Relaxed structures: CoMn on amorphous ZrO2

The learned potential PET-MAD made the oxide and the electrode by melting and quenching. DFT then relaxed the atoms toward forces of 0.1 eV/Å.

A periodic stack of oxide and electrode (Co53Mn52O84Zr42), relaxed in r2SCAN:
231
Lattice="10.5 0 0 0 10.5 0 0 0 24.5227" pbc="T T T"
Zr 1.789 2.569 0.049
Zr 1.797 8.158 0.15
Zr 9.48 0.435 0.352
Zr 9.592 5.563 0.525
Zr 7.237 2.92 0.551
O 3.107 4.067 0.582
O 0.557 9.655 0.629
O 3.059 1.147 0.843
O 3.445 6.613 0.877
O 5.76 9.547 0.917
O 0.545 4.075 1.031
O 0.72 6.652 0.996
O 6.125 6.948 0.977
O 0.451 1.595 1.449
O 2.979 9.1 1.45
O 5.76 4.325 1.47
O 5.853 1.721 1.629
O 8.51 4.264 1.728
O 8.473 9.526 1.715
O 8.368 1.567 1.822
Zr 2.062 5.282 1.94
O 8.806 6.798 1.943
Zr 4.609 8.04 1.986
Zr 1.846 0.168 2.284
Zr 6.847 0.046 2.443
Zr 7.106 5.792 2.55
Zr 9.947 2.756 2.885
Zr 5.216 3.031 3.104
O 3.509 4.384 3.172
O 0.512 9.279 3.205
O 5.33 6.666 3.312
O 2.575 6.823 3.324
Zr 9.226 8.283 3.273
O 5.389 9.333 3.438
O 3.645 1.79 3.478
O 0.789 4.285 3.569
O 1.093 1.687 3.779
O 6.789 4.165 3.795
O 2.837 9.896 3.897
O 6.124 1.288 4.144
O 7.753 6.977 4.12
O 7.869 9.574 4.216
O 9.146 1.697 4.441
Zr 2.43 3.149 4.594
O 0.034 7.129 4.565
Zr 3.977 5.829 4.729
Zr 1.78 8.298 4.655
Zr 4.31 0.328 4.87
Zr 6.225 8.019 4.985
O 3.903 7.929 5.191
O 4.558 3.7 5.25
O 8.998 4.476 5.422
O 2.271 5.143 5.591
O 5.799 6.088 5.637
Zr 7.515 0.638 5.672
Zr 0.246 1.13 5.677
Zr 0.215 5.395 5.654
O 0.96 9.767 5.82
O 2.753 1.442 5.878
Zr 7.068 4.429 5.866
O 5.884 9.818 5.97
O 0.843 3.153 6.106
O 7.323 2.486 6.352
O 9.195 0.151 6.668
Co 3.537 7.946 7.02
Mn 4.506 3.654 7.245
Co 3.908 0.928 7.431
Mn 2.219 2.639 7.434
Co 5.119 6.241 7.421
Co 2.769 5.42 7.531
Co 9.886 7.138 7.52
Co 8.922 5.087 7.601
Co 7.499 7.04 7.589
Co 6.075 1.943 7.72
Mn 0.996 9.456 7.694
Mn 5.884 8.881 7.8
Mn 8.799 9.14 7.937
Mn 0.081 3.396 8.205
Mn 1.622 7.315 8.232
Co 10.04 1.109 8.255
Co 8.243 2.774 8.27
Co 6.822 4.716 8.562
Co 3.517 9.504 8.589
Mn 7.71 0.44 8.958
Mn 1.952 0.908 9.108
Co 0.245 5.586 9.119
Mn 5.449 0.241 9.171
Co 3.761 7.277 9.295
Co 4.061 2.235 9.407
Mn 4.478 4.903 9.372
Mn 2.342 3.949 9.48
Mn 6.037 6.783 9.506
Mn 8.399 6.485 9.784
Co 10.325 7.881 9.89
Co 7.317 8.722 9.869
Mn 6.322 2.784 9.964
Co 1.847 8.982 10.036
Mn 10.291 10.201 10.063
Mn 8.777 4.22 10.16
Mn 0.443 2.095 10.473
Co 2.106 6.203 10.489
Mn 8.636 1.758 10.571
Co 3.771 0.224 10.741
Mn 5.147 8.686 10.778
Co 6.516 5.012 10.993
Mn 0.671 4.22 11.213
Mn 6.417 0.389 11.273
Co 2.765 2.406 11.402
Co 4.537 3.937 11.492
Mn 8.513 9.939 11.468
Co 10.223 6.18 11.564
Co 4.362 6.292 11.564
Mn 1.779 0.194 11.809
Mn 3.02 8.334 11.766
Co 4.921 1.84 11.997
Co 6.56 7.025 11.966
Mn 8.674 7.788 11.999
Co 0.406 8.795 12.2
Co 10.135 0.781 12.364
Co 9.333 3.081 12.382
Co 2.575 4.598 12.43
Mn 6.853 3.222 12.578
Mn 8.3 5.311 12.764
Co 4.506 10.075 12.78
Mn 1.656 6.716 12.863
Co 1.134 2.491 12.964
Co 6.791 9.308 13.004
Co 7.911 1.173 13.104
Mn 4.972 7.901 13.451
Co 0.097 4.593 13.627
Co 5.887 5.325 13.719
Mn 3.12 1.226 13.825
Co 4.567 3.413 13.817
Mn 10.023 7.054 13.938
Co 3.655 5.954 14.014
Mn 2.67 8.987 13.998
Mn 9.186 9.618 13.974
Co 0.967 0.079 14.083
Mn 5.76 1.102 14.154
Mn 7.461 7.312 14.353
Mn 9.918 1.915 14.464
Co 2.403 3.614 14.516
Co 8.273 3.558 14.655
Mn 1.541 5.748 15.287
Co 0.789 8.476 15.279
Mn 4.509 9.869 15.334
Mn 6.976 9.441 15.431
Mn 7.914 1.112 15.548
Mn 8.987 5.733 15.615
Mn 5.296 7.232 15.65
Mn 1.373 1.838 15.749
Mn 6.118 3.076 15.712
Co 3.847 2.022 15.931
Co 10.46 3.956 15.877
Mn 4.185 4.804 16.021
Co 6.63 5.377 16.043
Mn 2.949 7.536 16.13
Co 9.098 8.29 16.144
Co 2.24 10.223 16.169
Co 10.271 10.353 16.212
Mn 2.139 3.824 16.868
Co 0.21 6.855 16.922
Mn 9.612 2.024 16.97
Co 8.027 3.867 17.008
Mn 5.907 1.004 17.104
Co 7.337 7.316 17.21
Co 5.772 8.901 17.274
Mn 8.228 9.935 17.803
O 2.788 0.177 17.904
Mn 4.495 3.06 18.038
O 3.284 7.461 18.005
Zr 10.255 4.508 18.548
O 7.056 0.868 18.69
O 1.772 3.926 18.7
Zr 1.554 1.572 18.763
O 10.072 2.297 18.82
O 0.521 6.43 18.815
O 5.041 9.703 18.835
O 4.434 4.913 18.868
O 8.259 4.23 18.965
Zr 6.419 5.159 18.991
Zr 2.7 5.866 19.076
O 7.416 6.883 19.111
Zr 3.051 9.111 19.135
O 3.452 2.204 19.579
Zr 8.15 2.281 19.631
O 8.675 9.164 19.691
O 1.109 10.018 19.656
Zr 10.47 8.215 19.828
Zr 5.168 0.962 19.928
O 6.127 2.956 19.914
Zr 6.455 8.488 19.897
O 2.042 7.631 20.448
O 4.671 7.639 20.36
O 10.485 4.254 20.671
O 1.295 1.908 20.899
O 3.441 10.08 20.916
O 2.641 5.054 20.951
O 6.621 10.351 20.956
O 9.166 1.207 21.096
O 6.473 5.338 21.085
O 9.805 6.778 21.18
Zr 2.994 3.058 21.466
O 8.15 3.42 21.532
O 4.779 1.836 21.748
Zr 8.489 9.925 21.692
Zr 1.48 0.056 21.827
O 7.356 7.992 21.835
O 10.431 9.215 21.799
Zr 0.934 5.652 21.882
Zr 6.154 3.415 22.034
Zr 8.124 5.979 22.093
Zr 3.737 8.049 22.091
Zr 10.003 2.821 22.203
O 4.358 4.182 22.731
O 1.41 3.721 22.833
O 2.824 1.604 22.989
O 2.151 6.89 23.032
O 5.11 9.482 22.994
O 9.773 4.986 23.083
O 5.097 6.973 23.188
O 2.521 9.415 23.199
O 0.361 1.121 23.297
O 6.194 1.928 23.644
O 6.865 4.567 23.671
O 8.087 9.941 23.668
Zr 4.54 0.725 23.77
O 8.273 6.883 23.91
Zr 6.674 8.285 23.932
O 8.9 2.391 23.991
Zr 4.773 5.292 24.379

A periodic stack of oxide and electrode (Co53Mn52O84Zr42), relaxed in r2SCAN:
231
Lattice="10.5 0 0 0 10.5 0 0 0 24.9621" pbc="T T T"
Zr 6.356 8.102 0.306
Zr 3.834 10.214 0.308
Zr 7.722 1.439 0.43
O 0.506 4.888 0.539
Zr 3.391 3.088 0.629
O 1.537 2.173 0.912
O 7.059 3.387 0.946
O 6.937 10.032 0.95
Zr 10.083 6.481 1
O 5.557 6.27 1.051
O 2.043 10.048 1.239
O 9.516 2.464 1.252
O 4.591 8.607 1.325
O 1.808 7.359 1.363
O 4.483 1.342 1.553
O 3.376 4.679 1.831
O 10.193 10.253 1.849
O 7.736 7.731 1.896
Zr 3.665 6.864 2.037
O 8.74 5.255 2.129
Zr 8.291 9.547 2.48
O 7.719 1.259 2.562
Zr 0.566 1.683 2.568
Zr 8.1 3.371 2.746
Zr 1.257 8.816 2.795
O 10.078 7.58 2.852
Zr 5.606 0.983 3.289
O 2.234 2.738 3.402
O 3.206 8.481 3.411
O 6.12 2.945 3.577
O 4.702 5.969 3.631
O 6.514 9.722 3.581
O 9.912 2.946 3.708
O 2.044 6.125 3.688
Zr 8.604 6.412 3.781
O 1.26 0.26 3.924
Zr 3.148 4.521 3.922
O 3.948 0.486 4.399
O 9.099 9.708 4.411
O 7.962 4.503 4.487
O 7.378 7.549 4.846
O 1.155 8.517 5.038
O 9.987 5.862 5.12
Zr 2.601 1.817 5.22
Zr 5.491 6.901 5.2
Zr 3.296 9.214 5.292
O 4.104 3.233 5.4
O 6.306 1.057 5.51
Zr 7.3 9.703 5.526
Zr 6.418 3.206 5.606
Zr 9.967 3.791 5.602
O 1.648 4.393 5.58
Zr 1.313 6.518 5.637
O 0.505 1.892 5.736
O 5.273 8.913 5.735
O 3.406 7.074 5.779
Zr 0.118 10.268 5.763
O 5.873 5.127 5.914
O 2.259 0.078 6.409
O 8.307 2.909 6.402
O 8.804 0.257 6.669
Co 1.197 2.143 7.499
Co 3.978 3.123 7.479
Mn 5.585 0.769 7.587
Mn 3.579 6.79 7.635
Co 5.681 8.389 7.589
Co 1.734 4.647 7.671
Mn 5.773 5.353 7.762
Co 8.162 1.709 7.978
Co 7.706 7.263 8.033
Co 8.384 4.076 8.086
Co 7.718 9.755 8.063
Mn 3.068 0.772 8.178
Co 9.797 8.321 8.242
Co 9.869 5.844 8.334
Co 9.923 0.152 8.352
Mn 1.435 7.122 8.408
Co 6.241 3.104 8.5
Co 0 3.508 8.749
Co 1.373 9.489 8.841
Mn 3.63 8.786 8.919
Co 3.66 4.846 9.181
Co 0.969 1.272 9.542
Co 2.329 3.108 9.503
Mn 7.236 5.357 9.564
Mn 5.232 6.818 9.568
Co 6.894 0.911 9.773
Mn 4.592 2.321 9.805
Mn 6.595 8.721 9.795
Co 8.7 7.05 10.147
Co 4.769 10.477 10.099
Mn 9.315 1.849 10.234
Mn 0.923 5.301 10.228
Mn 8.678 9.776 10.29
Co 2.986 6.749 10.351
Co 9.258 4.404 10.451
Co 0.425 7.67 10.493
Mn 7.161 3.08 10.73
Co 2.707 0.731 10.813
Mn 0.479 9.949 11.004
Co 2.588 8.916 11.12
Mn 5.334 4.677 11.164
Co 4.725 8.451 11.324
Co 0.863 2.934 11.361
Co 6.575 6.976 11.592
Mn 2.75 4.831 11.777
Mn 3.531 2.767 11.911
Mn 6.489 9.924 11.874
Co 5.56 1.609 11.974
Co 7.806 5.136 12.005
Co 8.342 8.353 12.123
Mn 7.915 1.144 12.184
Mn 9.729 6.413 12.293
Co 1.621 7.113 12.446
Mn 9.15 3.225 12.524
Mn 4.366 6.555 12.507
Co 10.215 0.98 12.599
Mn 4.146 10.445 12.809
Mn 0.619 4.741 12.963
Co 1.733 9.741 13.029
Mn 2.002 1.508 13.124
Mn 6.661 3.275 13.242
Co 10.317 8.646 13.256
Mn 6.134 8.361 13.632
Mn 3.527 8.293 13.744
Mn 6.479 5.864 13.805
Mn 4.576 4.541 13.877
Mn 8.48 9.994 14.013
Co 2.418 3.655 14.056
Co 4.225 2.109 14.156
Co 0.244 2.649 14.258
Mn 2.588 5.943 14.323
Mn 6.304 0.826 14.418
Mn 8.756 4.817 14.451
Mn 8.504 7.353 14.482
Co 0.267 6.618 14.553
Co 0.342 0.269 14.724
Mn 8.466 2.046 14.721
Co 2.911 0.015 14.984
Mn 1.661 8.357 15.115
Co 4.721 6.929 15.398
Co 4.908 9.581 15.353
Co 6.445 3.911 15.508
Mn 0.609 4.433 15.674
Mn 2.146 2.108 15.758
Co 7.063 8.788 15.762
Co 9.889 8.892 15.752
Co 5.051 2.061 16.163
Mn 7.045 6.179 16.209
Mn 3.873 4.325 16.282
Co 8.363 0.104 16.425
Mn 10.118 1.881 16.546
Mn 2.115 6.319 16.572
Co 9.689 6.288 16.591
Co 1.375 10.232 16.733
Mn 8.602 4.188 16.859
Mn 3.317 8.608 16.966
Co 6.043 0.007 17.052
Mn 7.317 2.171 17.114
Mn 3.664 0.622 17.319
Co 8.5 8.212 17.398
Mn 5.766 7.801 17.67
Mn 0.596 8.047 17.705
O 2.582 4.96 17.955
Co 10.109 10.325 18.023
Mn 1.609 1.6 18.143
Mn 5.96 4.971 18.387
O 4.938 3.334 18.6
Zr 0.399 5.007 18.57
O 9.843 6.823 18.635
O 4.145 8.442 18.785
O 7.286 8.085 18.918
O 7.536 1.911 19.037
O 5.566 0.127 19.168
O 3.336 1.558 19.222
O 1.059 3.069 19.173
Zr 2.953 6.841 19.233
Zr 7.62 10.076 19.167
Zr 9.574 2.295 19.349
Zr 3.132 3.73 19.679
O 4.399 5.599 19.81
O 9.477 0.234 19.861
O 9.345 4.396 19.861
Zr 5.691 2.068 19.986
Zr 8.178 6.462 19.97
Zr 3.628 10.096 20.012
O 6.882 4.834 20.263
O 1.741 5.388 20.319
O 2.004 8.166 20.524
Zr 0.275 9.308 20.542
O 9.261 8.032 20.879
O 6.41 7.248 21.026
O 1.861 0.139 21.055
O 4.69 3.552 21.298
O 7.31 10.137 21.294
O 9.589 2.168 21.37
O 2.194 3.12 21.425
O 4.496 1.008 21.52
O 7.041 2.265 21.539
O 4.223 8.782 21.457
Zr 5.477 5.603 21.747
Zr 8.509 3.905 21.912
O 8.601 5.95 21.918
Zr 6.136 8.814 22.258
Zr 1.697 4.949 22.395
Zr 8.587 0.775 22.516
Zr 2.372 1.474 22.489
O 3.481 6.141 22.485
O 10.13 9.662 22.524
Zr 2.696 8.004 22.555
O 0.952 6.948 22.73
O 10.371 4.329 22.816
O 6.685 4.306 22.905
Zr 5.446 2.441 22.969
Zr 9.314 7.55 22.976
O 0.715 1.357 23.547
O 5.911 6.714 23.524
O 7.68 8.624 23.568
O 6.653 1.03 23.707
O 8.671 2.676 23.712
O 2.347 9.637 23.724
O 2.221 3.64 23.913
O 5.006 9.19 23.921
O 3.783 1.473 24.016
O 9.083 0.299 24.49
O 4.9 3.804 24.458
Zr 0.11 3.166 24.557
O 8.488 6.173 24.574
Zr 0.456 10.061 24.698
Zr 6.654 5.085 24.837
O 10.228 8.184 24.785

A periodic stack of oxide and electrode (Co53Mn52O84Zr42), relaxed in r2SCAN:
231
Lattice="10.5 0 0 0 10.5 0 0 0 24.953" pbc="T T T"
Zr 2.218 5.334 0.129
O 0.575 0.671 0.201
Zr 7.881 2.274 0.162
O 5.958 1.552 0.583
Zr 2.063 2.086 0.559
O 8.415 0.372 0.838
O 6.689 4.219 0.782
O 4.42 5.672 0.758
O 8.138 6.489 0.972
O 6.615 8.68 0.963
O 2.327 7.248 1.114
O 3.384 0.738 1.427
Zr 4.964 3.529 1.53
O 2.61 3.863 1.644
O 9.438 8.721 1.719
O 0.402 5.383 1.83
Zr 5.456 10.438 1.836
Zr 10.066 0.307 2.028
Zr 8.931 4.803 1.951
O 4.136 8.781 2.015
O 8.676 2.629 2.063
O 1.074 1.811 2.412
O 6.082 6.59 2.549
Zr 4.024 6.804 2.51
Zr 7.594 7.956 2.649
Zr 0.543 7.392 2.724
O 1.163 9.482 2.663
O 5.489 2.006 2.818
O 6.909 9.892 3.144
Zr 2.539 0.458 3.357
Zr 1.541 3.97 3.435
O 4.675 4.464 3.351
O 2.198 6.141 3.392
O 9.179 6.712 3.379
O 7.508 4.385 3.585
O 9.474 0.855 3.863
O 10.101 3.896 3.853
O 2.868 2.425 4.018
O 4.349 0.121 4.222
Zr 8.435 2.638 4.157
O 4.339 6.879 4.527
Zr 4.826 2.621 4.614
Zr 6.177 5.719 4.573
O 7.048 7.744 4.67
O 0.617 7.504 4.854
O 6.803 1.591 5.113
O 1.633 0.158 5.188
Zr 6.623 9.903 5.205
O 8.783 9.408 5.327
O 1.92 4.541 5.411
Zr 2.555 6.517 5.447
Zr 9.081 7.334 5.565
Zr 10.189 0.398 5.819
O 5.481 4.206 5.813
O 9.555 2.377 5.989
O 7.805 5.758 5.95
O 2.757 8.339 6.34
O 4.215 1.796 6.399
O 5.143 9.278 6.409
Zr 3.404 10.406 6.418
Mn 0.405 3.831 6.487
Mn 0.971 8.558 6.968
Co 6.98 1.318 7.13
Co 4.912 5.554 7.112
Co 8.188 9.578 7.273
Mn 8.224 4.712 7.524
Mn 6.888 7.198 7.542
Co 5.28 3.189 7.569
Co 2.681 4.769 7.652
Mn 4.212 7.904 7.742
Mn 9.188 1.95 7.94
Co 3.139 2.181 8.001
Co 1.347 0.714 8.233
Co 9.339 7.568 8.18
Co 5.979 9.512 8.211
Co 0.03 5.53 8.275
Co 1.263 3.286 8.733
Mn 9.975 9.829 8.761
Co 7.129 2.886 8.979
Mn 6.228 5.014 9.096
Co 4.001 5.91 9.115
Mn 1.09 7.69 9.095
Co 3.348 10.105 9.078
Mn 5.285 1.241 9.205
Mn 7.634 0.457 9.323
Co 9.527 3.857 9.51
Co 8.232 6.254 9.571
Mn 3.923 3.668 9.771
Co 1.85 5.584 9.783
Co 5.917 7.363 9.776
Mn 0.094 1.722 10.008
Co 7.723 8.716 10.031
Mn 2.603 1.464 10.235
Mn 3.365 7.842 10.192
Co 1.333 9.742 10.341
Mn 5.156 9.475 10.6
Co 8.344 2.172 10.839
Co 9.833 8.1 10.822
Mn 10.164 5.708 10.999
Mn 1.429 3.669 11.145
Co 7.827 4.461 11.097
Mn 9.434 10.437 11.071
Mn 5.884 3.016 11.302
Mn 5.435 5.598 11.299
Co 4.504 1.065 11.519
Co 1.433 7.44 11.509
Mn 6.914 0.461 11.78
Co 7.934 6.826 11.773
Mn 3.039 5.518 11.993
Co 2.909 9.683 11.965
Mn 1.088 1.133 12.121
Co 9.853 3.229 12.142
Mn 3.279 2.903 12.393
Co 6.452 8.451 12.43
Mn 4.217 7.754 12.498
Co 8.628 9.114 12.612
Co 7.692 2.705 13.042
Mn 0.712 9.37 12.992
Co 8.509 5.103 13.208
Co 9.336 1.078 13.264
Mn 0.536 4.972 13.273
Mn 4.937 10.108 13.317
Co 4.785 4.318 13.386
Mn 6.299 6.295 13.535
Mn 9.951 7.21 13.467
Co 2.942 0.842 13.666
Mn 5.468 1.993 13.745
Co 1.141 2.696 13.832
Mn 2.005 7.107 13.758
Mn 7.187 10.387 14.192
Mn 4.173 6.381 14.515
Mn 2.509 4.617 14.578
Mn 7.79 7.931 14.608
Mn 6.8 4.1 14.746
Mn 9.461 3.291 14.816
Co 9.479 9.717 14.751
Mn 3.019 9.297 14.868
Mn 5.412 8.425 15.012
Mn 0.837 0.613 15.053
Mn 3.565 2.559 15.21
Co 8.863 5.641 15.377
Co 0.777 8.429 15.373
Co 7.515 1.891 15.473
Co 0.591 5.991 15.474
Mn 5.216 0.473 15.857
Co 1.347 2.801 16.094
Co 4.546 4.635 16.11
Mn 6.593 6.151 16.148
Co 2.622 7.117 16.119
Co 9.246 7.915 16.431
Co 2.618 0.73 16.616
Mn 5.692 2.757 16.685
Mn 8.17 10.275 16.651
Mn 9.678 1.717 16.806
Co 7.987 3.937 16.842
Co 6.723 8.475 16.899
Co 2.316 5.072 17.029
Mn 10.331 4.389 17.148
Mn 4.645 7.013 17.213
Co 2.296 9.038 17.218
Co 0.117 9.81 17.212
Co 0.638 7.098 17.468
Co 4.409 9.485 17.477
Mn 3.031 2.806 17.881
Mn 8.518 6.277 18.085
O 6.75 3.258 18.285
O 7.321 9.803 18.382
Zr 6.5 1.181 18.809
Zr 4.987 4.646 18.942
O 2.785 4.668 18.915
O 4.892 6.624 19.05
O 4.552 2.432 19.106
O 0.231 9.96 19.203
O 4.919 10.385 19.216
O 0.021 3.28 19.273
O 0.861 7.107 19.32
Zr 8.443 3.588 19.524
O 7.665 7.519 19.464
O 8.619 1.383 19.642
Zr 5.731 8.446 19.55
Zr 0.974 5.147 19.774
Zr 2.033 8.706 19.764
Zr 8.866 9.307 19.831
O 9.27 5.455 19.904
Zr 0.526 1.389 20.139
O 6.804 4.842 20.279
O 2.326 2.478 20.434
Zr 3.883 1.11 20.584
O 3.878 8.42 20.649
O 6.396 1.948 20.732
O 2.049 0.025 20.864
O 4.356 4.83 21.023
O 7.107 9.749 20.989
O 9.395 7.915 21.226
Zr 7.896 6.45 21.337
O 5.939 7.348 21.443
O 9.771 0.146 21.482
O 1.924 7.141 21.515
O 8.42 3.309 21.656
O 0.933 4.633 21.718
Zr 7.944 1.131 21.942
Zr 6.016 3.76 21.881
Zr 3.888 6.618 21.854
O 0.583 2.172 22.116
O 4.3 2.575 22.118
O 4.774 0.107 22.155
Zr 2.413 3.34 22.421
O 9.272 5.803 22.655
Zr 0.288 7.343 22.728
Zr 5.903 9.014 22.742
Zr 9.885 3.852 23.073
O 6.432 5.271 23.107
Zr 0.651 0.275 23.175
O 3.086 5.21 23.242
O 6.605 2.357 23.301
O 1.904 9.098 23.524
O 7.3 10.31 23.486
O 2.536 1.301 23.551
O 9.162 1.753 23.587
O 7.305 7.672 23.599
O 9.959 9.028 23.625
O 4.424 7.614 23.653
Zr 4.779 1.372 23.829
O 1.236 3.576 24.246
O 0.706 6.291 24.272
O 4.823 9.953 24.62
O 3.911 3.005 24.744
Zr 8.343 9.041 24.79
O 9.077 4.021 24.906
Zr 6.396 6.18 24.927
Zr 3.219 8.751 24.907

A periodic stack of oxide and electrode (Co53Mn52O84Zr42), relaxed in r2SCAN:
231
Lattice="10.5 0 0 0 10.5 0 0 0 25.1013" pbc="T T T"
O 5.412 8.742 0.067
O 2.823 10.419 0.087
Zr 10.272 3.833 0.16
Zr 7.254 5.43 0.326
Zr 9.124 8.771 0.266
O 8.79 2.197 0.389
Zr 3.974 7.189 0.518
O 1.344 2.31 0.576
Zr 6.661 2.066 0.8
O 2.064 7.887 0.774
O 0.255 10.127 0.89
O 1.148 4.782 1.137
O 7.669 7.505 1.11
O 5.578 0.476 1.449
O 5.58 6.25 1.44
O 10.119 7.513 1.529
O 8.168 9.99 1.51
O 6.52 3.975 1.576
O 3.53 3.546 1.702
O 8.836 5.073 1.665
Zr 2.1 9.559 1.921
Zr 6.322 9.063 2.005
Zr 9.651 1.018 2.091
Zr 1.251 6.452 2.257
O 3.348 6.564 2.448
O 10.121 2.986 2.491
O 7.669 1.782 2.719
Zr 1.844 2.891 2.7
Zr 4.722 4.92 2.673
O 4.098 9.245 2.65
O 1.292 0.821 2.863
Zr 8.615 6.897 2.927
Zr 8.055 3.779 3.116
O 6.621 7.629 3.433
O 1.66 8.26 3.38
O 2.06 4.711 3.533
O 5.903 3.716 3.826
O 10.445 6.234 3.851
O 6.503 10.147 3.858
O 9.512 0.472 4.016
O 3.496 2.116 3.951
O 7.947 5.432 4.216
Zr 4.476 0.313 4.253
O 8.858 8.269 4.369
O 4.416 5.76 4.546
Zr 3.406 7.54 4.451
Zr 7.713 1.075 4.834
O 2.709 10.095 4.923
Zr 0.88 0.567 4.976
O 0.89 2.667 4.978
O 8.349 3.008 5.032
O 4.864 8.773 5.202
Zr 6.928 8.38 5.323
O 5.677 1.577 5.418
Zr 4.638 3.478 5.38
Zr 1.249 4.657 5.353
O 1.786 6.84 5.645
Zr 10.161 7.444 5.666
O 0.278 9.322 5.83
O 7.865 10.025 6.146
O 2.975 4.265 6.183
O 10.033 5.365 6.187
Zr 8.094 4.625 6.272
O 6.032 4.513 6.447
O 7.953 6.853 6.433
Co 3.043 10.173 6.824
Co 0.403 2.33 7.013
Co 4.528 8.398 7.092
Co 4.835 1.476 7.205
Mn 5.92 6.277 7.289
Co 9.07 0.967 7.428
Mn 2.168 7.518 7.458
Mn 0.539 9.849 7.607
Mn 6.755 10.451 7.642
Mn 2.505 1.682 8.016
Co 2.58 4.202 8.024
Mn 0.039 5.171 8.019
Co 5.13 4.066 8.275
Co 9.386 3.066 8.542
Mn 8.333 6.846 8.478
Mn 7.032 2.323 8.587
Co 6.257 8.264 8.573
Co 4.529 10.241 8.619
Mn 3.871 6.507 8.719
Co 0.178 7.651 8.841
Co 7.678 4.66 8.936
Mn 8.721 9.309 8.924
Co 0.369 1.09 9.2
Co 4.695 2.046 9.433
Mn 2.394 9.682 9.39
Co 1.723 5.807 9.492
Co 8.628 0.993 9.896
Mn 0.927 3.493 9.854
Co 5.9 6.072 9.869
Co 6.456 10.139 9.972
Co 4.674 8.428 10.227
Co 2.556 1.744 10.339
Mn 3.443 4.164 10.338
Co 9.818 5.313 10.259
Co 6.02 3.807 10.437
Co 0.06 9.664 10.419
Mn 8.502 3.22 10.705
Co 7.114 8.002 10.665
Co 9.444 7.483 10.77
Mn 1.733 7.799 10.817
Co 4.335 0.372 11.047
Mn 6.483 1.6 11.149
Mn 3.582 6.373 11.313
Mn 7.722 5.654 11.386
Co 8.43 9.735 11.447
Mn 10.463 1.593 11.55
Mn 1.903 0.086 11.779
Mn 1.115 5.351 11.936
Co 4.365 2.692 12.105
Mn 3.505 8.861 12.108
Co 5.283 4.976 12.228
Mn 1.832 2.94 12.295
Co 5.641 7.284 12.281
Mn 6.091 9.752 12.474
Mn 8.282 1.435 12.626
Co 9.72 3.735 12.615
Mn 0.237 8.017 12.638
Co 7.092 3.536 12.69
Co 8.116 7.815 12.812
Mn 10.193 10.197 13.005
Co 3.223 4.648 13.226
Co 9.588 6.001 13.302
Co 3.768 0.54 13.419
Co 2.353 6.995 13.408
Co 5.791 1.615 13.49
Mn 7.003 5.762 13.775
Mn 1.962 9.287 13.936
Mn 1.417 1.218 14.095
Co 4.315 8.777 14.201
Mn 8.152 9.916 14.255
Co 5.495 3.863 14.368
Mn 4.519 6.362 14.396
Co 6.513 8.052 14.424
Mn 0.767 4.045 14.461
Mn 9.726 1.895 14.577
Mn 3.159 2.677 14.628
Mn 8.438 4.22 14.84
Mn 0.491 7.156 15.001
Co 5.725 10.324 15.039
Mn 7.439 1.771 15.17
Mn 0.242 9.877 15.317
Mn 8.403 7.052 15.425
Co 2.302 5.609 15.461
Co 5.05 1.897 15.804
Mn 3.092 0.228 15.874
Mn 2.801 8.047 15.906
Co 6.227 5.88 15.988
Co 4.092 4.293 16.116
Co 10.204 5.257 16.318
Mn 5.286 8.252 16.373
Co 7.443 9.495 16.45
Mn 1.039 1.755 16.638
Mn 9.322 0.536 16.72
Co 9.278 3.048 16.795
Mn 6.546 3.582 16.846
Co 4.067 6.29 17.031
Mn 9.591 8.355 16.954
Co 1.587 4.066 17.059
Co 8.185 5.34 17.242
Co 3.437 2.446 17.312
Mn 4.966 0.003 17.4
Mn 7.106 1.213 17.475
Mn 1.209 9.7 17.462
Mn 1.352 6.686 17.564
Mn 7.158 7.512 17.724
O 0.342 8.19 18.347
O 7.523 5.953 18.913
O 4.559 6.215 18.899
Zr 3.686 8.193 18.94
O 1.329 4.097 19
O 6.034 8.348 19.034
Zr 9.916 4.436 19.159
O 4.29 10.322 19.187
O 7.214 0.624 19.319
Zr 2.416 0.851 19.31
O 3.532 2.54 19.253
Zr 3.328 4.587 19.386
O 2.187 6.726 19.365
O 8.757 2.766 19.494
Zr 9.444 0.8 19.585
Zr 6.678 2.646 20.065
O 9.894 6.221 20.143
Zr 6.119 6.576 20.193
O 2.192 9.344 20.197
O 0.793 1.54 20.443
O 5.53 4.311 20.356
Zr 0.595 7.805 20.382
O 9.761 9.419 20.377
Zr 5.816 10.094 20.554
O 4.512 8.332 20.901
O 5.538 1.468 21.131
O 2.529 4.482 21.241
O 10.103 4.077 21.376
O 7.027 8.66 21.458
O 8.439 0.767 21.597
O 7.496 3.243 21.835
O 7.402 5.984 21.8
Zr 1.242 3.033 21.92
O 4.876 6.177 21.9
O 1.947 7.225 21.902
Zr 9.307 5.736 22.193
Zr 2.937 8.973 22.181
Zr 8.853 9.328 22.226
O 9.987 7.62 22.3
Zr 5.969 4.46 22.576
O 1.286 9.885 22.749
O 4.834 9.892 22.737
Zr 3.009 5.747 22.837
O 4.163 3.943 23.107
Zr 5.899 7.917 23.09
O 2.381 1.89 23.238
Zr 8.25 1.937 23.261
O 10.301 2.347 23.446
O 1.404 4.404 23.595
O 3.747 7.671 23.591
O 7.837 8.298 23.793
O 9.438 10.357 23.899
O 6.028 6.121 24.027
Zr 0.969 0.659 24.204
O 6.804 0.868 24.168
O 6.991 3.609 24.245
O 9.126 5.206 24.17
Zr 4.727 0.254 24.604
Zr 3.046 3.372 24.778
O 3.369 5.467 24.88
O 4.715 2.209 24.954
